Relaxed structures from a DFT study of Zn on Sn's site in free-standing monolayer 1T-SnSe2

They can include metastable forms and reference structures, such as a clean host or a free molecule. Learned potentials proposed many of the starting structures, and made any amorphous part.

A slab (Se72Sn35Zn), relaxed in HSE06:
108
Lattice="22.9362 0 0 -11.4681 19.8634 0 0 0 19" pbc="T T F"
Se 21.25 1.438 7.743
Se 9.544 1.079 7.799
Se 13.428 1.104 7.778
Se 17.36 1.132 7.835
Se 3.654 4.288 7.825
Se 7.582 4.363 7.775
Se 11.447 4.395 7.777
Se 15.304 4.418 7.81
Se 5.671 7.665 7.78
Se 9.528 7.695 7.777
Se 13.373 7.714 7.806
Se 17.201 7.735 7.846
Se 1.865 7.766 7.834
Se 3.819 11.048 7.794
Se 7.62 10.986 7.786
Se 11.464 11.016 7.81
Se 15.295 11.015 7.831
Se -3.838 11.062 7.838
Se -0.009 11.057 7.835
Se 9.544 14.29 7.811
Se -5.737 14.365 7.838
Se -1.907 14.359 7.83
Se 1.922 14.36 7.799
Se 5.755 14.356 7.777
Se 11.514 17.404 7.772
Se 0.01 17.653 7.803
Se 3.865 17.672 7.785
Se 7.708 17.719 7.812
Se 5.625 0.993 7.948
Se 19.135 4.459 7.905
Se -0.114 4.609 7.892
Se -1.94 7.792 7.881
Se 13.42 14.316 7.859
Se -3.841 17.647 7.882
Se 0.595 0.97 8.039
Se -7.655 17.76 7.974
Sn 15.349 0.002 9.346
Sn 5.65 3.275 9.338
Sn 9.527 3.297 9.338
Sn 13.377 3.311 9.34
Sn 3.761 6.598 9.347
Sn 7.606 6.587 9.323
Sn 11.445 6.605 9.34
Sn 5.72 9.912 9.346
Sn 3.851 13.259 9.347
Sn 5.793 16.558 9.337
Sn 9.644 16.567 9.347
Sn 0.042 19.858 9.346
Sn 1.649 3.328 9.417
Sn 17.211 3.337 9.401
Sn 15.273 6.625 9.385
Sn -3.851 6.677 9.446
Sn 9.538 9.908 9.35
Sn 13.359 9.921 9.38
Sn 17.178 9.944 9.404
Sn -1.93 9.978 9.417
Sn 1.922 9.964 9.383
Sn -3.825 13.246 9.392
Sn 7.664 13.226 9.352
Sn 11.46 13.229 9.385
Sn 15.266 13.223 9.408
Sn 0.017 13.261 9.38
Sn -1.885 16.548 9.4
Sn 13.303 16.548 9.436
Sn 1.951 16.563 9.355
Sn -3.772 19.85 9.422
Sn -0.029 6.718 9.475
Sn -5.723 16.491 9.451
Sn 7.719 19.838 9.474
Sn -1.932 3.425 9.581
Sn -7.463 19.662 9.803
Zn 0.117 0.143 10.356
Se 3.645 2.158 10.889
Se 7.605 2.203 10.926
Se 11.458 2.199 10.894
Se 15.285 2.198 10.91
Se 5.681 5.468 10.889
Se 9.518 5.489 10.892
Se 13.348 5.498 10.916
Se 3.825 8.824 10.92
Se 7.614 8.778 10.899
Se 11.435 8.787 10.917
Se 5.747 12.137 10.906
Se 9.544 12.088 10.931
Se 1.938 12.168 10.933
Se 0.041 15.464 10.94
Se 3.864 15.464 10.906
Se 7.686 15.466 10.892
Se 1.955 18.771 10.907
Se 5.752 18.758 10.935
Se 19.087 2.211 10.999
Se 1.917 5.538 10.967
Se 17.162 5.535 10.978
Se 15.261 8.821 10.954
Se -3.855 8.889 10.99
Se 0.005 8.902 10.997
Se 13.35 12.1 10.963
Se -5.748 12.154 10.961
Se -1.902 12.171 10.963
Se -7.657 15.439 10.974
Se -3.787 15.424 10.982
Se 11.447 15.383 11.005
Se -1.844 18.763 10.951
Se 9.578 18.757 10.973
Se -1.97 5.644 11.065
Se -9.469 18.656 11.161
Se -5.536 18.661 11.158
Se -0.092 2.467 11.257

A slab (Se72Sn35Zn, charge -1, net moment 1 μB), relaxed in r2SCAN+rVV10:
108
Lattice="22.8928 0 0 -11.4464 19.8258 0 0 0 19" pbc="T T F"
Se 20.981 1.1 7.842
Se 9.515 1.091 7.942
Se 13.331 1.097 7.902
Se 17.145 1.098 7.863
Se 0.024 4.405 7.87
Se 3.809 4.38 7.936
Se 7.614 4.393 7.939
Se 11.428 4.405 7.914
Se 15.245 4.415 7.884
Se 19.067 4.427 7.86
Se -1.903 7.718 7.892
Se 1.914 7.709 7.913
Se 5.716 7.704 7.925
Se 9.529 7.716 7.921
Se 13.345 7.727 7.911
Se 17.162 7.731 7.898
Se -3.812 11.024 7.926
Se 0.004 11.017 7.921
Se 3.817 11.014 7.924
Se 7.633 11.026 7.924
Se 11.448 11.039 7.936
Se 15.258 11.043 7.937
Se -1.905 14.318 7.943
Se 1.907 14.314 7.923
Se 5.726 14.315 7.915
Se 9.558 14.343 7.938
Se -0.006 17.616 7.931
Se 3.809 17.614 7.897
Se 7.641 17.601 7.875
Se 1.876 1.036 7.99
Se 5.688 1.076 7.985
Se -5.715 14.327 7.963
Se 13.356 14.368 7.983
Se -7.614 17.613 7.99
Se -3.816 17.613 7.965
Se 11.483 17.689 7.995
Sn 19.148 0.025 9.397
Sn 20.998 3.228 9.391
Sn 17.179 3.297 9.434
Zn -0.001 0 9.507
Sn 11.447 0 9.499
Sn 15.282 0.008 9.458
Sn 1.871 3.236 9.493
Sn 5.699 3.281 9.53
Sn 9.528 3.299 9.506
Sn 13.354 3.304 9.471
Sn -0.007 6.573 9.462
Sn 3.802 6.583 9.499
Sn 7.623 6.602 9.5
Sn 11.442 6.612 9.486
Sn 15.262 6.609 9.469
Sn 19.08 6.586 9.453
Sn -5.723 9.913 9.493
Sn -1.906 9.899 9.487
Sn 1.906 9.901 9.493
Sn 5.724 9.913 9.497
Sn 9.54 9.925 9.498
Sn 13.353 9.927 9.501
Sn -7.633 13.239 9.536
Sn -3.815 13.217 9.521
Sn 0.004 13.214 9.506
Sn 3.824 13.224 9.495
Sn 7.645 13.243 9.499
Sn 11.453 13.252 9.529
Sn -1.907 16.522 9.524
Sn 1.919 16.527 9.492
Sn 5.748 16.545 9.468
Sn 9.575 16.59 9.503
Sn -3.834 19.818 9.541
Sn -5.732 16.529 9.561
Sn -9.552 16.594 9.604
Sn -7.7 19.803 9.6
Se -0.035 2.14 11.006
Se 15.264 2.215 11.032
Se 19.059 2.214 11.008
Se -1.909 5.459 11.008
Se 13.353 5.51 11.049
Se 17.161 5.501 11.029
Se 5.76 18.75 11.013
Se 9.568 18.786 11.013
Se 3.806 2.225 11.123
Se 7.637 2.213 11.102
Se 11.454 2.211 11.066
Se 1.887 5.483 11.057
Se 5.721 5.512 11.081
Se 9.541 5.513 11.071
Se -3.813 8.784 11.051
Se -0.002 8.788 11.054
Se 3.814 8.803 11.07
Se 7.631 8.813 11.07
Se 11.444 8.809 11.069
Se 15.259 8.804 11.061
Se -5.715 12.094 11.09
Se -1.899 12.098 11.078
Se 1.917 12.109 11.072
Se 5.73 12.121 11.071
Se 9.534 12.116 11.081
Se 13.35 12.107 11.097
Se -7.62 15.397 11.134
Se -3.798 15.409 11.109
Se 0.018 15.419 11.081
Se 3.832 15.432 11.058
Se 7.638 15.446 11.062
Se 11.423 15.42 11.125
Se -5.699 18.727 11.134
Se -1.884 18.727 11.095
Se 1.932 18.735 11.056
Se -9.532 18.723 11.158

A slab (Se72Sn35Zn, charge -1, net moment 1 μB), relaxed in HSE06:
108
Lattice="22.9362 0 0 -11.4681 19.8634 0 0 0 19" pbc="T T F"
Se 20.99 1.126 7.839
Se 13.351 1.106 7.932
Se 17.16 1.109 7.88
Se 0.025 4.417 7.886
Se 15.268 4.428 7.919
Se 19.089 4.452 7.881
Se -1.91 7.734 7.915
Se 1.918 7.722 7.93
Se 5.73 7.717 7.945
Se 13.369 7.74 7.948
Se 17.188 7.749 7.931
Se -3.821 11.042 7.95
Se 0.003 11.037 7.938
Se 3.825 11.033 7.937
Se 7.65 11.044 7.941
Se 1.91 14.343 7.936
Se 5.737 14.343 7.924
Se 7.654 17.636 7.881
Se -0.006 17.654 7.95
Se 3.813 17.652 7.911
Se 1.884 1.043 8.017
Se 5.694 1.079 8.012
Se 9.532 1.098 7.97
Se 3.82 4.387 7.956
Se 7.63 4.402 7.967
Se 11.45 4.417 7.95
Se 9.549 7.73 7.951
Se 11.472 11.057 7.962
Se 15.286 11.062 7.965
Se -1.909 14.346 7.959
Se -5.725 14.353 7.982
Se 9.58 14.368 7.95
Se 13.384 14.395 8.006
Se -7.623 17.649 8.011
Se -3.823 17.649 7.984
Se 11.511 17.712 8.011
Sn 19.176 0.031 9.384
Sn 21.029 3.244 9.383
Sn 17.209 3.308 9.446
Sn 11.468 0.002 9.511
Sn 15.307 0.01 9.467
Sn 1.879 3.255 9.499
Sn 5.711 3.288 9.542
Sn 9.545 3.308 9.523
Sn 13.378 3.312 9.494
Sn -0.009 6.59 9.467
Sn 3.81 6.599 9.501
Sn 7.637 6.616 9.512
Sn 11.463 6.626 9.508
Sn 15.289 6.624 9.492
Sn 19.113 6.604 9.468
Sn -5.734 9.933 9.509
Sn -1.909 9.92 9.495
Sn 1.91 9.922 9.495
Sn 5.734 9.933 9.499
Sn 9.559 9.945 9.508
Sn 13.377 9.946 9.518
Sn -3.821 13.241 9.526
Sn 0.005 13.24 9.506
Sn -7.646 13.262 9.544
Sn 3.831 13.25 9.492
Sn 7.659 13.268 9.495
Sn 11.477 13.277 9.535
Sn -1.909 16.554 9.527
Sn 1.923 16.559 9.493
Sn 5.757 16.579 9.461
Sn 9.59 16.614 9.497
Zn -11.458 19.86 9.52
Sn -3.838 19.856 9.549
Sn -9.562 16.621 9.611
Sn -5.74 16.558 9.566
Sn -7.704 19.836 9.618
Se -0.039 2.155 10.989
Se 15.295 2.217 11.033
Se 19.099 2.219 10.993
Se -1.91 5.468 10.998
Se 1.891 5.499 11.047
Se 17.195 5.511 11.033
Se -3.816 8.804 11.049
Se 0 8.808 11.044
Se 3.841 15.461 11.04
Se 7.651 15.477 11.041
Se 1.937 18.767 11.049
Se 5.776 18.785 10.994
Se 9.584 18.821 10.986
Se 3.809 2.23 11.118
Se 7.65 2.215 11.1
Se 11.472 2.213 11.07
Se 5.728 5.524 11.076
Se 9.554 5.525 11.075
Se 13.376 5.521 11.059
Se 3.82 8.822 11.057
Se 7.641 8.834 11.063
Se 11.462 8.831 11.072
Se 15.287 8.825 11.067
Se -5.722 12.118 11.086
Se -1.9 12.125 11.068
Se 1.922 12.135 11.056
Se 5.74 12.148 11.053
Se 9.549 12.144 11.07
Se 13.376 12.134 11.094
Se -7.627 15.42 11.126
Se -3.803 15.438 11.098
Se 0.019 15.448 11.067
Se 11.444 15.449 11.112
Se -5.697 18.759 11.13
Se -1.886 18.761 11.089
Se -9.527 18.744 11.161

A slab (Se72Sn35Zn, charge -2), relaxed in r2SCAN+rVV10:
108
Lattice="22.8928 0 0 -11.4464 19.8258 0 0 0 19" pbc="T T F"
Se 1.894 1.094 7.929
Se 5.716 1.096 7.943
Se 9.537 1.102 7.935
Se 13.354 1.102 7.934
Se 17.177 1.096 7.941
Se 20.998 1.095 7.928
Se 0 4.413 7.901
Se 3.807 4.402 7.943
Se 7.626 4.403 7.946
Se 11.446 4.405 7.946
Se 15.266 4.403 7.945
Se 19.086 4.402 7.942
Se -1.907 7.713 7.914
Se 1.907 7.713 7.914
Se 5.723 7.709 7.935
Se 9.537 7.71 7.946
Se 13.355 7.71 7.946
Se 17.17 7.709 7.935
Se -3.816 11.014 7.916
Se 0 11.016 7.91
Se 3.816 11.013 7.916
Se 7.631 11.014 7.934
Se 11.446 11.019 7.944
Se 15.261 11.015 7.934
Se -5.72 14.318 7.913
Se -1.906 14.318 7.91
Se 1.906 14.318 7.909
Se 5.719 14.317 7.912
Se 9.538 14.327 7.941
Se 13.355 14.327 7.941
Se -7.625 17.62 7.9
Se -3.813 17.62 7.914
Se 0 17.624 7.916
Se 3.813 17.62 7.913
Se 7.625 17.619 7.899
Se 11.447 17.638 7.927
Zn 0 0 9.502
Sn 3.712 0 9.5
Sn 7.599 0 9.501
Sn 11.446 0 9.5
Sn 15.293 0 9.499
Sn 19.18 0 9.499
Sn -1.856 3.215 9.501
Sn 1.856 3.215 9.501
Sn 5.688 3.284 9.516
Sn 9.528 3.299 9.516
Sn 13.365 3.299 9.515
Sn 17.204 3.284 9.514
Sn -3.8 6.581 9.5
Sn 0 6.568 9.486
Sn 3.799 6.581 9.501
Sn 7.621 6.602 9.516
Sn 11.446 6.609 9.519
Sn 15.272 6.602 9.515
Sn -5.723 9.913 9.5
Sn -1.907 9.901 9.485
Sn 1.907 9.901 9.485
Sn 5.723 9.913 9.5
Sn 9.539 9.925 9.515
Sn 13.353 9.925 9.515
Sn -7.647 13.245 9.5
Sn -3.826 13.224 9.485
Sn 0 13.217 9.481
Sn 3.826 13.224 9.484
Sn 7.647 13.245 9.499
Sn 11.446 13.257 9.514
Sn -5.758 16.542 9.486
Sn -1.919 16.527 9.485
Sn 1.919 16.527 9.484
Sn 5.758 16.541 9.484
Sn -9.591 16.611 9.499
Sn 9.59 16.611 9.498
Se 0 2.188 11.074
Se 3.822 2.206 11.101
Se 7.634 2.205 11.087
Se 11.447 2.202 11.084
Se 15.259 2.205 11.086
Se 19.071 2.206 11.1
Se -1.909 5.498 11.059
Se 1.908 5.498 11.059
Se 5.727 5.508 11.087
Se 9.54 5.508 11.091
Se 13.353 5.508 11.09
Se 17.166 5.508 11.087
Se -3.815 8.811 11.066
Se 0 8.806 11.055
Se 3.815 8.811 11.066
Se 7.63 8.812 11.084
Se 11.446 8.81 11.09
Se 15.263 8.812 11.084
Se -5.723 12.116 11.065
Se -1.909 12.115 11.054
Se 1.909 12.115 11.054
Se 5.723 12.117 11.065
Se 9.539 12.112 11.086
Se 13.353 12.112 11.086
Se -7.64 15.423 11.058
Se -3.82 15.422 11.055
Se 0 15.421 11.054
Se 3.82 15.423 11.054
Se 7.639 15.424 11.057
Se 11.446 15.413 11.099
Se -9.551 18.731 11.073
Se -5.731 18.729 11.059
Se -1.908 18.724 11.066
Se 1.909 18.724 11.065
Se 5.731 18.729 11.057
Se 9.551 18.731 11.072

A slab (Se72Sn35Zn, charge -2, net moment 2 μB), relaxed in r2SCAN+rVV10:
108
Lattice="22.8928 0 0 -11.4464 19.8258 0 0 0 19" pbc="T T F"
Se 1.911 1.106 7.832
Se 5.754 1.095 7.862
Se 9.556 1.102 7.906
Se 13.385 1.085 7.94
Se -0.015 4.403 7.864
Se 3.824 4.434 7.859
Se 7.66 4.416 7.889
Se 11.457 4.413 7.92
Se 15.291 4.391 7.939
Se 19.081 4.378 7.934
Se -1.918 7.71 7.909
Se 1.912 7.711 7.888
Se 5.73 7.734 7.905
Se 9.557 7.718 7.921
Se 13.358 7.72 7.931
Se 17.182 7.694 7.924
Se -3.81 11.013 7.922
Se -0.012 11.022 7.918
Se 3.825 11.021 7.926
Se 7.629 11.046 7.947
Se 11.454 11.037 7.948
Se 15.248 11.032 7.932
Se -5.736 14.319 7.918
Se -1.905 14.308 7.92
Se 1.902 14.32 7.94
Se 13.335 14.336 7.945
Se -7.639 17.603 7.874
Se -3.82 17.622 7.896
Se 0.014 17.617 7.927
Se 21.023 1.026 7.99
Se 17.21 1.076 7.987
Se 5.724 14.319 7.965
Se 9.534 14.37 7.996
Se 3.813 17.616 7.963
Se 7.623 17.612 7.995
Se 11.397 17.691 7.998
Sn 3.745 0.028 9.39
Sn 1.896 3.232 9.385
Sn 5.715 3.301 9.437
Zn 0.004 0.002 9.493
Sn 7.611 0.009 9.461
Sn 11.446 0 9.5
Sn -1.865 3.235 9.495
Sn 9.541 3.304 9.479
Sn 13.367 3.299 9.508
Sn 17.196 3.279 9.532
Sn -3.799 6.582 9.495
Sn 0.009 6.576 9.458
Sn 3.813 6.588 9.456
Sn 7.632 6.611 9.479
Sn 11.452 6.611 9.498
Sn 15.272 6.601 9.504
Sn -5.723 9.913 9.501
Sn -1.907 9.902 9.491
Sn 1.906 9.901 9.487
Sn 5.723 9.913 9.501
Sn 9.54 9.925 9.515
Sn 13.353 9.924 9.511
Sn -7.647 13.244 9.507
Sn -3.826 13.224 9.497
Sn -0.006 13.215 9.504
Sn 3.814 13.215 9.523
Sn 7.633 13.238 9.546
Sn 11.437 13.251 9.543
Sn -5.75 16.546 9.468
Sn -1.921 16.526 9.492
Sn 1.906 16.521 9.521
Sn 13.311 16.591 9.505
Sn 3.836 19.817 9.538
Sn 5.732 16.525 9.563
Sn 9.55 16.595 9.616
Sn 7.702 19.797 9.611
Se 0.049 2.133 11
Se 3.824 2.214 11.005
Se 7.633 2.209 11.037
Se 1.913 5.456 11.006
Se 5.723 5.507 11.037
Se -9.578 18.801 11.008
Se -5.763 18.75 11.014
Se 11.432 2.208 11.072
Se 15.266 2.204 11.104
Se 19.085 2.223 11.126
Se -1.889 5.49 11.056
Se 9.545 5.505 11.06
Se 13.351 5.518 11.081
Se 17.182 5.507 11.083
Se -3.801 8.794 11.07
Se -0.008 8.789 11.054
Se 3.817 8.78 11.055
Se 7.621 8.805 11.076
Se 11.459 8.804 11.084
Se 15.256 8.813 11.08
Se -5.736 12.132 11.078
Se -1.912 12.107 11.071
Se 1.889 12.109 11.081
Se 5.716 12.092 11.097
Se 9.535 12.115 11.114
Se 13.364 12.116 11.093
Se -7.635 15.449 11.066
Se -3.845 15.435 11.061
Se -0.011 15.414 11.08
Se 3.786 15.411 11.111
Se 7.623 15.392 11.142
Se 11.462 15.423 11.137
Se -1.938 18.741 11.059
Se 1.89 18.724 11.094
Se 5.692 18.731 11.138
Se 9.534 18.719 11.168

A slab (Se72Sn35Zn, charge -2), relaxed in HSE06:
108
Lattice="22.9362 0 0 -11.4681 19.8634 0 0 0 19" pbc="T T F"
Se 1.913 1.105 7.936
Se 9.557 1.103 7.947
Se 13.379 1.103 7.946
Se 21.02 1.107 7.937
Se -0.001 4.424 7.916
Se -1.91 7.73 7.93
Se 1.91 7.73 7.931
Se 5.733 7.725 7.949
Se 17.203 7.726 7.947
Se -3.822 11.035 7.932
Se 0 11.038 7.929
Se 3.822 11.035 7.935
Se 7.644 11.036 7.948
Se 15.292 11.036 7.947
Se -5.728 14.344 7.929
Se -1.909 14.344 7.928
Se 1.909 14.344 7.929
Se 5.728 14.344 7.931
Se -7.636 17.651 7.913
Se -3.818 17.652 7.93
Se 0 17.655 7.933
Se 3.818 17.652 7.93
Se 7.636 17.651 7.915
Se 11.469 17.653 7.936
Se 5.732 1.098 7.954
Se 17.205 1.098 7.954
Se 3.816 4.414 7.956
Se 7.641 4.412 7.956
Se 11.467 4.413 7.955
Se 15.294 4.412 7.955
Se 19.12 4.415 7.956
Se 9.555 7.726 7.956
Se 13.38 7.726 7.955
Se 11.468 11.04 7.956
Se 9.553 14.351 7.955
Se 13.383 14.351 7.954
Zn 0.001 -0.001 9.497
Sn 3.725 0 9.498
Sn 7.617 0 9.5
Sn 11.468 0 9.499
Sn 15.32 0.001 9.499
Sn 19.213 0 9.501
Sn -1.861 3.224 9.504
Sn 1.861 3.224 9.502
Sn 5.7 3.291 9.512
Sn 9.546 3.306 9.511
Sn 13.39 3.306 9.51
Sn 17.236 3.292 9.511
Sn -3.808 6.595 9.5
Sn 0 6.582 9.49
Sn 3.807 6.595 9.502
Sn 7.636 6.615 9.512
Sn 11.468 6.621 9.513
Sn 15.3 6.615 9.511
Sn -5.734 9.932 9.499
Sn -1.91 9.92 9.489
Sn 1.91 9.92 9.49
Sn 5.734 9.932 9.501
Sn 9.558 9.944 9.512
Sn 13.379 9.944 9.511
Sn -3.832 13.249 9.488
Sn 0 13.242 9.487
Sn 3.832 13.249 9.49
Sn -7.66 13.268 9.499
Sn 7.66 13.268 9.501
Sn 11.468 13.282 9.512
Sn -9.605 16.638 9.499
Sn -5.767 16.572 9.488
Sn -1.921 16.557 9.489
Sn 1.922 16.557 9.489
Sn 5.768 16.572 9.489
Sn 9.606 16.639 9.499
Se -1.915 5.514 11.047
Se 1.915 5.513 11.047
Se 0 8.824 11.045
Se -1.912 12.138 11.044
Se 1.912 12.138 11.045
Se -7.651 15.449 11.045
Se 7.651 15.449 11.046
Se -3.826 15.452 11.044
Se 0 15.451 11.045
Se 3.826 15.452 11.045
Se -5.736 18.765 11.044
Se 5.736 18.765 11.045
Se 0.001 2.212 11.066
Se 3.832 2.211 11.085
Se 7.65 2.211 11.07
Se 11.468 2.208 11.066
Se 15.286 2.211 11.069
Se 19.103 2.212 11.087
Se 5.74 5.519 11.071
Se 9.559 5.519 11.072
Se 13.377 5.519 11.071
Se 17.196 5.52 11.07
Se -3.824 8.829 11.052
Se 3.824 8.829 11.054
Se 7.646 8.828 11.068
Se 11.468 8.826 11.072
Se 15.29 8.828 11.066
Se -5.734 12.138 11.052
Se 5.734 12.138 11.054
Se 9.558 12.133 11.071
Se 13.378 12.133 11.07
Se 11.468 15.44 11.085
Se -9.552 18.757 11.063
Se -1.91 18.761 11.052
Se 1.911 18.761 11.052
Se 9.554 18.758 11.063

A slab (Se72Sn35Zn, charge +2), relaxed in HSE06:
108
Lattice="22.9362 0 0 -11.4681 19.8634 0 0 0 19" pbc="T T F"
Se 19.194 3.818 7.49
Se 12.907 14.726 7.497
Se 7.633 17.653 7.625
Se 17.02 0.961 7.683
Se 20.547 1.892 7.67
Se 15.305 4.404 7.715
Se 13.401 7.739 7.739
Se 11.465 11.059 7.711
Se 9.345 14.265 7.678
Se 11.908 16.861 7.664
Se 13.309 1.064 7.833
Se 11.446 4.4 7.825
Se 9.533 7.715 7.821
Se 7.574 10.997 7.825
Se 5.637 14.303 7.809
Se 3.734 17.597 7.813
Se 17.323 7.719 7.898
Se 3.781 11.008 7.944
Se 15.344 11.148 7.896
Se 1.836 14.305 7.927
Se -0.046 17.638 7.95
Se 9.497 1.086 7.97
Se 7.61 4.394 7.976
Se 5.687 7.683 7.965
Se -0.024 10.998 8.014
Se -3.799 11.051 8.033
Se -1.956 14.347 8.016
Se 5.673 1.09 8.135
Se 3.78 4.369 8.134
Se -1.919 7.654 8.101
Se 1.886 7.697 8.07
Se -5.799 14.378 8.098
Se -3.86 17.651 8.072
Se -0.001 4.4 8.246
Se -7.66 17.665 8.242
Se 1.783 1.031 8.369
Sn 19.029 0.002 9.175
Sn 17.192 3.193 9.198
Sn 11.359 13.297 9.196
Sn 9.517 16.485 9.17
Sn 13.381 3.297 9.338
Sn 11.481 6.631 9.342
Sn 15.297 6.606 9.286
Sn 9.545 9.944 9.331
Sn 13.367 9.95 9.284
Sn 5.702 16.536 9.298
Sn 7.569 13.222 9.367
Sn 3.764 19.809 9.375
Sn 11.453 0.005 9.485
Sn 9.572 3.323 9.49
Sn 7.663 6.631 9.486
Sn 5.73 9.919 9.477
Sn 17.197 9.933 9.48
Sn 3.793 13.238 9.468
Sn 1.891 16.531 9.472
Sn 7.655 0.023 9.631
Sn 3.847 6.62 9.627
Sn 1.93 9.93 9.577
Sn -1.879 9.958 9.616
Sn 0.001 13.244 9.556
Sn -3.785 13.259 9.616
Sn -1.905 16.571 9.582
Sn 5.766 3.33 9.653
Sn 0.054 6.629 9.716
Sn -3.806 6.816 9.726
Sn -7.47 13.166 9.724
Sn -5.703 16.597 9.715
Sn 3.838 0.048 9.805
Sn 1.96 3.303 9.805
Sn -1.734 3.253 9.929
Sn -9.516 16.732 9.92
Zn 0.364 0.208 10.236
Se 9.713 18.852 10.407
Se 17.237 5.401 10.826
Se 13.292 12.234 10.822
Se 7.667 15.514 10.842
Se 5.8 18.745 10.847
Se 19.025 2.128 10.932
Se 15.341 2.223 10.871
Se 13.432 5.531 10.88
Se 15.263 8.817 10.909
Se 11.502 8.873 10.876
Se 9.592 12.176 10.866
Se 11.354 15.419 10.928
Se 11.532 2.239 11.004
Se 9.634 5.566 10.999
Se 7.704 8.872 10.997
Se 5.753 12.165 11.009
Se 3.857 15.468 10.984
Se 1.942 18.765 11.017
Se 3.863 8.868 11.129
Se 1.927 12.153 11.103
Se 0.019 15.456 11.106
Se -1.86 18.776 11.134
Se 7.724 2.25 11.158
Se -1.992 5.538 11.231
Se 5.809 5.568 11.155
Se -3.859 8.922 11.211
Se -0.004 8.857 11.201
Se -5.674 12.064 11.21
Se -1.887 12.154 11.17
Se -7.667 15.372 11.232
Se -3.802 15.432 11.202
Se 3.908 2.258 11.338
Se 1.971 5.578 11.283
Se -5.655 18.782 11.283
Se 0.054 2.308 11.51
Se -9.442 18.754 11.506

A slab (Se72Sn35Zn, charge +1, net moment 1 μB), relaxed in HSE06:
108
Lattice="22.9362 0 0 -11.4681 19.8634 0 0 0 19" pbc="T T F"
Se 20.787 1.341 7.727
Se 11.548 17.344 7.733
Se 11.368 19.801 7.742
Se 13.369 1.121 7.925
Se 17.197 1.135 7.923
Se 11.45 4.422 7.933
Se 15.29 4.435 7.923
Se 19.118 4.464 7.938
Se -1.901 7.75 7.945
Se 9.543 7.725 7.939
Se 13.376 7.737 7.927
Se 17.199 7.75 7.925
Se 7.647 11.035 7.938
Se 11.475 11.043 7.935
Se 15.299 11.04 7.931
Se -3.815 11.052 7.933
Se 9.573 14.341 7.936
Se 1.921 14.361 7.942
Se 5.745 14.359 7.928
Se 0 17.671 7.948
Se 3.832 17.672 7.921
Se 7.666 17.676 7.903
Se 9.521 1.11 7.963
Se 0.077 4.429 8.048
Se 7.599 4.4 7.976
Se 1.918 7.729 8.013
Se 5.714 7.71 7.969
Se 3.828 11.044 7.956
Se 0.016 11.051 7.954
Se 13.413 14.343 7.951
Se -5.719 14.359 7.952
Se -1.901 14.367 7.954
Se -3.827 17.675 8.013
Se 5.623 1.066 8.1
Se 3.727 4.354 8.098
Se -7.604 17.731 8.057
Sn 11.494 0.012 9.506
Sn 15.298 0.019 9.488
Sn 19.113 0.009 9.477
Sn 9.561 3.325 9.515
Sn 13.381 3.327 9.489
Sn 17.193 3.335 9.493
Sn -1.934 3.368 9.543
Sn 7.651 6.633 9.52
Sn 11.469 6.633 9.493
Sn 15.284 6.637 9.491
Sn 19.088 6.66 9.503
Sn -5.739 9.94 9.495
Sn 9.563 9.941 9.501
Sn 13.38 9.935 9.498
Sn -1.913 9.968 9.504
Sn 1.921 9.977 9.539
Sn 5.748 9.964 9.516
Sn -3.802 13.239 9.508
Sn 11.475 13.239 9.508
Sn 15.302 13.218 9.512
Sn 0.019 13.264 9.512
Sn 3.841 13.27 9.505
Sn 7.656 13.256 9.5
Sn -1.876 16.555 9.535
Sn 1.935 16.571 9.499
Sn 5.748 16.573 9.479
Sn 9.554 16.563 9.488
Sn 5.732 3.32 9.588
Sn -0.038 6.709 9.556
Sn 3.842 6.692 9.586
Sn -9.526 16.52 9.559
Sn -5.685 16.493 9.562
Sn -3.761 19.861 9.583
Sn 1.865 3.585 9.845
Sn -7.439 19.702 9.852
Zn 0.024 0.024 10.207
Se 7.652 15.464 11.048
Se 9.504 18.743 11.025
Se 5.74 18.779 11.04
Se 3.744 2.174 11.136
Se 7.646 2.209 11.12
Se 11.468 2.219 11.063
Se 15.287 2.228 11.053
Se 19.1 2.22 11.058
Se -0.028 2.286 11.111
Se 5.726 5.532 11.123
Se 9.551 5.523 11.072
Se 13.373 5.528 11.054
Se 17.192 5.534 11.062
Se -1.928 5.564 11.093
Se 7.646 8.837 11.073
Se 11.466 8.83 11.061
Se 15.289 8.836 11.061
Se -3.824 8.852 11.064
Se -0.011 8.889 11.105
Se 3.844 8.889 11.114
Se -5.721 12.14 11.069
Se 9.562 12.141 11.068
Se 13.381 12.136 11.073
Se -1.898 12.156 11.077
Se 1.928 12.175 11.085
Se 5.75 12.165 11.071
Se -7.619 15.427 11.104
Se -3.782 15.426 11.106
Se 11.462 15.449 11.072
Se 0.031 15.464 11.082
Se 3.844 15.474 11.06
Se -9.511 18.714 11.121
Se -1.855 18.765 11.108
Se 1.933 18.779 11.061
Se 1.913 5.711 11.269
Se -5.571 18.682 11.273
